Relaxed structures from a DFT study of Si(nPr)Cl3 adsorbed on bare W(110)

They can include metastable forms and reference structures, such as a clean host or a free molecule. Learned potentials proposed many of the starting structures, and made any amorphous part.

A slab (C3Cl3H7SiW64), relaxed in r2SCAN+rVV10 with the first 32 atoms held:
78
Lattice="10.9511 0 0 -3.6504 10.3248 0 0 0 28" pbc="T T F"
W 0.913 1.291 5
W 3.65 1.291 5
W 6.388 1.291 5
W 9.126 1.291 5
W 0 3.872 5
W 2.738 3.872 5
W 5.476 3.872 5
W 8.213 3.872 5
W -0.913 6.453 5
W 1.825 6.453 5
W 4.563 6.453 5
W 7.301 6.453 5
W -1.825 9.034 5
W 0.913 9.034 5
W 3.65 9.034 5
W 6.388 9.034 5
W 0 0 7.235
W 2.738 0 7.235
W 5.476 0 7.235
W 8.213 0 7.235
W -0.913 2.581 7.235
W 1.825 2.581 7.235
W 4.563 2.581 7.235
W 7.301 2.581 7.235
W -1.825 5.162 7.235
W 0.913 5.162 7.235
W 3.65 5.162 7.235
W 6.388 5.162 7.235
W -2.738 7.744 7.235
W 0 7.744 7.235
W 2.738 7.744 7.235
W 5.476 7.744 7.235
W 0.913 1.29 9.482
W 3.652 1.29 9.479
W 6.388 1.291 9.472
W 9.126 1.29 9.477
W -0.001 3.873 9.477
W 2.739 3.872 9.48
W 5.469 3.876 9.48
W 8.214 3.871 9.47
W 1.831 6.45 9.48
W -0.914 6.453 9.471
W 4.564 6.452 9.483
W 7.295 6.458 9.479
W -1.824 9.033 9.479
W 0.912 9.035 9.473
W 3.656 9.03 9.482
W 6.388 9.033 9.48
W 0.007 0.009 11.639
W 2.742 -0.001 11.644
W 5.477 0.003 11.643
W 8.216 0.017 11.627
W 1.82 2.573 11.639
W 4.564 2.567 11.631
W 7.303 2.579 11.639
W 10.036 2.584 11.641
W 0.893 5.155 11.623
W 6.4 5.152 11.618
W 9.124 5.163 11.638
W -2.721 7.748 11.628
W 0 7.741 11.642
W 2.717 7.76 11.613
W 3.649 5.157 11.705
W 5.479 7.746 11.703
H 6.949 4.952 14.241
Cl 3.346 5.273 14.404
Cl 5.449 7.895 14.444
H 7.863 2.584 14.613
H 5.405 3.071 14.788
C 6.472 4.889 15.234
Si 5.048 6.049 15.31
C 7.336 2.543 15.574
C 6.104 3.436 15.551
H 7.064 1.502 15.755
H 7.218 5.274 15.942
H 8.041 2.857 16.347
H 5.579 3.379 16.51
Cl 4.509 6.433 17.237

A slab (C3Cl3H7SiW64), relaxed in r2SCAN+rVV10 with the first 32 atoms held:
78
Lattice="10.9511 0 0 -3.6504 10.3248 0 0 0 28" pbc="T T F"
W 0.913 1.291 5
W 3.65 1.291 5
W 6.388 1.291 5
W 9.126 1.291 5
W 0 3.872 5
W 2.738 3.872 5
W 5.476 3.872 5
W 8.213 3.872 5
W -0.913 6.453 5
W 1.825 6.453 5
W 4.563 6.453 5
W 7.301 6.453 5
W -1.825 9.034 5
W 0.913 9.034 5
W 3.65 9.034 5
W 6.388 9.034 5
W 0 0 7.235
W 2.738 0 7.235
W 5.476 0 7.235
W 8.213 0 7.235
W -0.913 2.581 7.235
W 1.825 2.581 7.235
W 4.563 2.581 7.235
W 7.301 2.581 7.235
W -1.825 5.162 7.235
W 0.913 5.162 7.235
W 3.65 5.162 7.235
W 6.388 5.162 7.235
W -2.738 7.744 7.235
W 0 7.744 7.235
W 2.738 7.744 7.235
W 5.476 7.744 7.235
W 0.913 1.289 9.48
W 3.651 1.291 9.472
W 6.393 1.288 9.476
W 9.132 1.283 9.486
W -0.002 3.872 9.479
W 2.737 3.871 9.483
W 5.475 3.871 9.475
W 8.213 3.872 9.473
W -0.911 6.453 9.476
W 1.825 6.454 9.482
W 4.565 6.453 9.476
W 7.303 6.452 9.472
W -1.832 9.038 9.478
W 0.911 9.034 9.472
W 3.65 9.036 9.476
W 6.382 9.041 9.486
W 2.75 0.005 11.625
W -0.907 2.604 11.621
W 1.835 2.591 11.635
W 4.569 2.582 11.641
W 7.299 2.602 11.623
W -1.822 5.167 11.644
W 3.652 5.161 11.647
W 6.389 5.161 11.637
W -2.732 7.726 11.621
W -0.003 7.742 11.644
W 2.727 7.735 11.631
W 5.471 7.727 11.624
W 1.806 10.32 11.622
W 0.009 0.002 11.705
W 0.914 5.166 11.65
W 4.551 10.317 11.692
H 5.947 7.418 14.212
Cl 7.867 0.273 14.401
Cl 0.221 0.02 14.455
H 4.521 5.303 14.636
H 3.523 7.608 14.738
C 5.619 7.767 15.207
Si 5.787 9.596 15.315
C 4.208 7.254 15.519
C 4.168 5.735 15.579
H 3.153 5.374 15.751
H 6.353 7.354 15.911
H 4.81 5.354 16.377
H 3.85 7.678 16.463
Cl 5.793 10.213 17.256

A slab (C3Cl3H7SiW64), relaxed in r2SCAN+rVV10 with the first 32 atoms held:
78
Lattice="10.9511 0 0 -3.6504 10.3248 0 0 0 28" pbc="T T F"
W 0.913 1.291 5
W 3.65 1.291 5
W 6.388 1.291 5
W 9.126 1.291 5
W 0 3.872 5
W 2.738 3.872 5
W 5.476 3.872 5
W 8.213 3.872 5
W -0.913 6.453 5
W 1.825 6.453 5
W 4.563 6.453 5
W 7.301 6.453 5
W -1.825 9.034 5
W 0.913 9.034 5
W 3.65 9.034 5
W 6.388 9.034 5
W 0 0 7.235
W 2.738 0 7.235
W 5.476 0 7.235
W 8.213 0 7.235
W -0.913 2.581 7.235
W 1.825 2.581 7.235
W 4.563 2.581 7.235
W 7.301 2.581 7.235
W -1.825 5.162 7.235
W 0.913 5.162 7.235
W 3.65 5.162 7.235
W 6.388 5.162 7.235
W -2.738 7.744 7.235
W 0 7.744 7.235
W 2.738 7.744 7.235
W 5.476 7.744 7.235
W -1.803 9.051 9.438
W 0.909 1.302 9.467
W 3.642 1.288 9.462
W 6.393 1.288 9.489
W 9.124 1.308 9.462
W -0.021 3.884 9.487
W 2.73 3.868 9.47
W 5.467 3.852 9.461
W 8.192 3.877 9.495
W -0.916 6.458 9.507
W 1.807 6.451 9.47
W 4.564 6.45 9.485
W 7.296 6.46 9.475
W 0.923 9.04 9.473
W 3.664 9.027 9.488
W 6.38 9.044 9.482
W -0.008 0.031 11.622
W 5.417 0.006 11.613
W 1.823 2.597 11.629
W 10.02 2.594 11.63
W 3.587 5.192 11.612
W -2.731 7.851 11.619
W -0.93 10.312 11.613
W 8.212 0.006 11.676
W 7.354 2.517 11.665
W 4.527 2.589 11.652
W 0.94 5.129 11.661
W 6.337 5.129 11.702
W 9.084 5.212 11.748
W 2.752 7.741 11.656
W -0.005 7.773 11.689
W 5.528 7.687 11.755
Si 7.272 6.574 13.472
Cl 5.995 3.353 13.567
Cl -0.203 6.049 13.619
Cl 4.136 8.701 13.594
H -1.808 8.542 14.843
C 7.228 6.542 15.358
H 6.73 8.64 15.544
H 6.257 6.111 15.628
H 7.993 5.842 15.713
C -2.106 8.436 15.891
C 7.418 7.921 16.003
H -1.404 7.748 16.37
H -1.999 9.413 16.364
H 7.132 7.855 17.058

A slab (C3Cl3H7SiW64), relaxed in r2SCAN+rVV10 with the first 32 atoms held:
78
Lattice="10.9511 0 0 -3.6504 10.3248 0 0 0 28" pbc="T T F"
W 0.913 1.291 5
W 3.65 1.291 5
W 6.388 1.291 5
W 9.126 1.291 5
W 0 3.872 5
W 2.738 3.872 5
W 5.476 3.872 5
W 8.213 3.872 5
W -0.913 6.453 5
W 1.825 6.453 5
W 4.563 6.453 5
W 7.301 6.453 5
W -1.825 9.034 5
W 0.913 9.034 5
W 3.65 9.034 5
W 6.388 9.034 5
W 0 0 7.235
W 2.738 0 7.235
W 5.476 0 7.235
W 8.213 0 7.235
W -0.913 2.581 7.235
W 1.825 2.581 7.235
W 4.563 2.581 7.235
W 7.301 2.581 7.235
W -1.825 5.162 7.235
W 0.913 5.162 7.235
W 3.65 5.162 7.235
W 6.388 5.162 7.235
W -2.738 7.744 7.235
W 0 7.744 7.235
W 2.738 7.744 7.235
W 5.476 7.744 7.235
W 3.628 1.271 9.444
W 0.904 1.289 9.489
W 6.382 1.289 9.476
W 9.117 1.297 9.48
W 0 3.863 9.464
W 2.73 3.878 9.476
W 5.465 3.873 9.479
W 8.201 3.881 9.494
W 1.838 6.443 9.491
W -0.9 6.455 9.482
W 4.567 6.451 9.495
W 7.316 6.47 9.461
W -1.829 9.048 9.471
W 0.919 9.025 9.48
W 3.659 9.037 9.46
W 6.383 9.036 9.464
W 5.481 0.013 11.625
W 8.202 0.022 11.632
W 4.528 2.519 11.625
W 9.959 2.623 11.632
W -1.77 5.128 11.648
W 8.2 7.749 11.638
W -0.039 7.792 11.641
W 5.417 7.791 11.627
W -0.856 10.29 11.641
W 1.79 2.618 11.663
W 7.26 2.579 11.711
W 0.945 5.12 11.667
W 3.738 5.123 11.737
W 6.421 5.239 11.715
W 2.777 7.738 11.673
W 7.263 10.307 11.668
Cl 1.47 0.892 13.542
Si 5.412 3.829 13.475
Cl 1.264 6.84 13.541
Cl 7.982 6.135 13.58
H 4.268 1.351 14.729
H 6.615 1.894 15.414
C 5.557 3.78 15.356
H 6.393 4.435 15.622
C 4.533 1.488 15.781
H 4.653 4.234 15.778
C 5.765 2.368 15.919
H 4.7 0.499 16.212
H 3.672 1.936 16.284
H 6.043 2.451 16.976

A slab (C3Cl3H7SiW64), relaxed in rev-vdW-DF2 with the first 32 atoms held:
78
Lattice="10.9873 0 0 -3.6624 10.3589 0 0 0 28.0924" pbc="T T F"
W 0.916 1.295 5.016
W 3.662 1.295 5.016
W 6.409 1.295 5.016
W 9.156 1.295 5.016
W 0 3.885 5.016
W 2.747 3.885 5.016
W 5.494 3.885 5.016
W 8.24 3.885 5.016
W -0.916 6.474 5.016
W 1.831 6.474 5.016
W 4.578 6.474 5.016
W 7.325 6.474 5.016
W -1.831 9.064 5.016
W 0.916 9.064 5.016
W 3.662 9.064 5.016
W 6.409 9.064 5.016
W 0 0 7.259
W 2.747 0 7.259
W 5.494 0 7.259
W 8.24 0 7.259
W -0.916 2.59 7.259
W 1.831 2.59 7.259
W 4.578 2.59 7.259
W 7.325 2.59 7.259
W -1.831 5.179 7.259
W 0.916 5.179 7.259
W 3.662 5.179 7.259
W 6.409 5.179 7.259
W -2.747 7.77 7.259
W 0 7.77 7.259
W 2.747 7.77 7.259
W 5.494 7.77 7.259
W 0.916 1.294 9.509
W 3.663 1.293 9.505
W 6.409 1.295 9.499
W 9.156 1.295 9.504
W -0.001 3.885 9.505
W 2.748 3.886 9.508
W 5.486 3.888 9.506
W 8.241 3.884 9.497
W -0.916 6.475 9.498
W 1.837 6.47 9.507
W 4.58 6.473 9.51
W 7.32 6.48 9.505
W -1.83 9.064 9.505
W 0.915 9.065 9.499
W 3.669 9.06 9.508
W 6.408 9.062 9.509
W 6.421 5.17 11.649
W 2.728 7.785 11.646
W 0.007 0.009 11.674
W 2.751 -0.001 11.677
W 5.496 0.003 11.675
W 8.244 0.017 11.662
W 1.825 2.58 11.674
W 4.579 2.575 11.665
W 7.326 2.589 11.67
W 10.069 2.592 11.675
W 0.896 5.171 11.658
W 3.663 5.173 11.734
W 9.153 5.18 11.67
W -2.731 7.774 11.662
W 0 7.766 11.674
W 5.497 7.771 11.732
H 6.997 4.99 14.281
Cl 3.379 5.253 14.435
Cl 5.458 7.931 14.475
H 7.999 2.633 14.716
H 5.522 3.063 14.874
C 6.536 4.928 15.291
Si 5.079 6.067 15.358
C 6.21 3.468 15.638
C 7.473 2.611 15.685
H 7.23 1.561 15.906
H 7.284 5.352 15.987
H 8.175 2.973 16.453
H 5.678 3.413 16.603
Cl 4.513 6.455 17.291

A slab (C3Cl3H7SiW64), relaxed in vdW-DF2 with the first 32 atoms held:
78
Lattice="11.2424 0 0 -3.7475 10.5994 0 0 0 28.7448" pbc="T T F"
W 0.937 1.325 5.133
W 3.747 1.325 5.133
W 6.558 1.325 5.133
W 9.369 1.325 5.133
W 0 3.975 5.133
W 2.811 3.975 5.133
W 5.622 3.975 5.133
W 8.431 3.975 5.133
W -0.937 6.625 5.133
W 1.873 6.625 5.133
W 4.684 6.625 5.133
W 7.495 6.625 5.133
W -1.874 9.274 5.133
W 0.937 9.274 5.133
W 3.747 9.274 5.133
W 6.558 9.274 5.133
W 0 0 7.428
W 2.811 0 7.428
W 5.622 0 7.428
W 8.431 0 7.428
W -0.937 2.65 7.428
W 1.873 2.65 7.428
W 4.684 2.65 7.428
W 7.495 2.65 7.428
W -1.874 5.299 7.428
W 0.937 5.299 7.428
W 3.747 5.299 7.428
W 6.558 5.299 7.428
W -2.811 7.95 7.428
W 0 7.95 7.428
W 2.811 7.95 7.428
W 5.622 7.95 7.428
W 0.938 1.325 9.732
W 3.747 1.324 9.73
W 6.558 1.325 9.728
W 9.369 1.324 9.73
W 0 3.975 9.73
W 2.812 3.977 9.733
W 5.619 3.975 9.728
W 8.433 3.973 9.726
W -0.937 6.625 9.728
W 1.874 6.624 9.729
W 4.683 6.624 9.733
W 7.495 6.625 9.727
W -1.874 9.275 9.731
W 0.936 9.275 9.728
W 3.748 9.274 9.73
W 6.557 9.272 9.733
W 8.433 0.004 11.947
W -0.937 2.65 11.95
W 4.685 2.644 11.945
W 7.496 2.65 11.948
W 0.929 5.296 11.942
W 6.565 5.298 11.935
W 9.367 5.299 11.948
W 0 7.949 11.949
W -2.807 7.95 11.947
W 2.806 7.957 11.939
W 0.002 0.002 11.953
W 2.811 -0.001 11.951
W 5.622 0.002 11.95
W 1.871 2.645 11.95
W 3.747 5.298 11.966
W 5.624 7.952 11.957
H 6.934 5.058 15.048
H 8.046 2.667 15.174
Cl 3.442 5.359 15.409
H 5.586 3.041 15.657
Cl 5.56 7.97 15.728
C 6.616 4.904 16.088
C 7.633 2.554 16.181
H 7.423 1.494 16.338
C 6.354 3.399 16.35
Si 5.16 6.038 16.402
H 7.436 5.27 16.719
H 8.403 2.86 16.893
H 5.956 3.26 17.36
Cl 4.703 6.132 18.425

A slab (C3Cl3H7SiW64), relaxed in rev-vdW-DF2 with the first 32 atoms held:
78
Lattice="10.9873 0 0 -3.6624 10.3589 0 0 0 28.0924" pbc="T T F"
W 0.916 1.295 5.016
W 3.662 1.295 5.016
W 6.409 1.295 5.016
W 9.156 1.295 5.016
W 0 3.885 5.016
W 2.747 3.885 5.016
W 5.494 3.885 5.016
W 8.24 3.885 5.016
W -0.916 6.474 5.016
W 1.831 6.474 5.016
W 4.578 6.474 5.016
W 7.325 6.474 5.016
W -1.831 9.064 5.016
W 0.916 9.064 5.016
W 3.662 9.064 5.016
W 6.409 9.064 5.016
W 0 0 7.259
W 2.747 0 7.259
W 5.494 0 7.259
W 8.24 0 7.259
W -0.916 2.59 7.259
W 1.831 2.59 7.259
W 4.578 2.59 7.259
W 7.325 2.59 7.259
W -1.831 5.179 7.259
W 0.916 5.179 7.259
W 3.662 5.179 7.259
W 6.409 5.179 7.259
W -2.747 7.77 7.259
W 0 7.77 7.259
W 2.747 7.77 7.259
W 5.494 7.77 7.259
W 0.907 1.294 9.515
W 3.639 1.274 9.469
W 6.403 1.292 9.504
W 9.146 1.301 9.509
W 0.001 3.876 9.493
W 2.738 3.892 9.503
W 5.483 3.887 9.506
W 8.229 3.894 9.523
W -0.903 6.476 9.511
W 1.844 6.464 9.519
W 4.582 6.473 9.521
W 7.34 6.492 9.485
W -1.836 9.078 9.5
W 0.922 9.055 9.509
W 3.671 9.066 9.489
W 6.404 9.067 9.492
W 5.503 0.013 11.66
W 8.23 0.026 11.669
W 4.541 2.527 11.655
W 1.791 2.624 11.694
W 7.285 2.588 11.742
W 9.99 2.627 11.666
W -1.769 5.14 11.679
W 0.954 5.138 11.702
W 6.444 5.261 11.744
W -0.046 7.82 11.673
W 2.786 7.758 11.706
W 5.435 7.816 11.66
W 8.221 7.775 11.671
W -0.853 10.321 11.672
W 7.286 10.346 11.702
W 3.75 5.144 11.763
Si 5.426 3.842 13.514
Cl 1.499 0.882 13.59
Cl 8.016 6.145 13.624
Cl 1.246 6.878 13.589
H 4.495 1.241 14.765
H 6.821 1.991 15.404
C 5.584 3.778 15.405
H 6.357 4.515 15.681
C 4.786 1.385 15.82
H 4.633 4.134 15.839
C 5.937 2.38 15.94
H 5.063 0.4 16.225
H 3.897 1.74 16.365
H 6.236 2.473 16.998

A slab (C3Cl3H7SiW64), relaxed in vdW-DF2 with the first 32 atoms held:
78
Lattice="11.2424 0 0 -3.7475 10.5994 0 0 0 28.7448" pbc="T T F"
W 0.937 1.325 5.133
W 3.747 1.325 5.133
W 6.558 1.325 5.133
W 9.369 1.325 5.133
W 0 3.975 5.133
W 2.811 3.975 5.133
W 5.622 3.975 5.133
W 8.431 3.975 5.133
W -0.937 6.625 5.133
W 1.873 6.625 5.133
W 4.684 6.625 5.133
W 7.495 6.625 5.133
W -1.874 9.274 5.133
W 0.937 9.274 5.133
W 3.747 9.274 5.133
W 6.558 9.274 5.133
W 0 0 7.428
W 2.811 0 7.428
W 5.622 0 7.428
W 8.431 0 7.428
W -0.937 2.65 7.428
W 1.873 2.65 7.428
W 4.684 2.65 7.428
W 7.495 2.65 7.428
W -1.874 5.299 7.428
W 0.937 5.299 7.428
W 3.747 5.299 7.428
W 6.558 5.299 7.428
W -2.811 7.95 7.428
W 0 7.95 7.428
W 2.811 7.95 7.428
W 5.622 7.95 7.428
W 0.926 1.323 9.743
W 3.722 1.301 9.692
W 6.55 1.323 9.728
W 9.356 1.332 9.732
W 0.001 3.969 9.718
W 2.802 3.978 9.729
W 5.612 3.979 9.737
W 8.421 3.986 9.747
W -0.922 6.626 9.737
W 1.889 6.612 9.748
W 4.69 6.623 9.741
W 7.514 6.645 9.71
W -1.879 9.287 9.727
W 0.941 9.265 9.73
W 3.754 9.274 9.716
W 6.553 9.28 9.716
W 5.632 0.02 11.927
W 8.421 0.03 11.942
W 4.646 2.586 11.938
W 10.212 2.685 11.938
W -0.052 8.017 11.942
W 5.563 7.992 11.929
W 8.406 7.959 11.938
W -0.861 10.557 11.949
W 7.454 2.642 12.019
W 1.824 2.697 11.963
W 0.989 5.246 11.975
W -1.808 5.251 11.952
W 3.841 5.27 12.037
W 6.589 5.384 12.022
W 2.865 7.94 11.978
W 7.448 10.58 11.974
Si 5.539 3.943 13.813
Cl 1.577 0.883 13.972
Cl 8.295 6.295 14.023
Cl 1.216 7.062 13.968
H 4.543 1.339 15.261
C 5.647 3.953 15.73
H 6.852 2.146 15.917
H 6.42 4.683 15.992
H 4.697 4.346 16.11
C 4.793 1.576 16.298
C 5.959 2.579 16.381
H 5.046 0.639 16.801
H 3.894 1.982 16.772
H 6.212 2.75 17.434
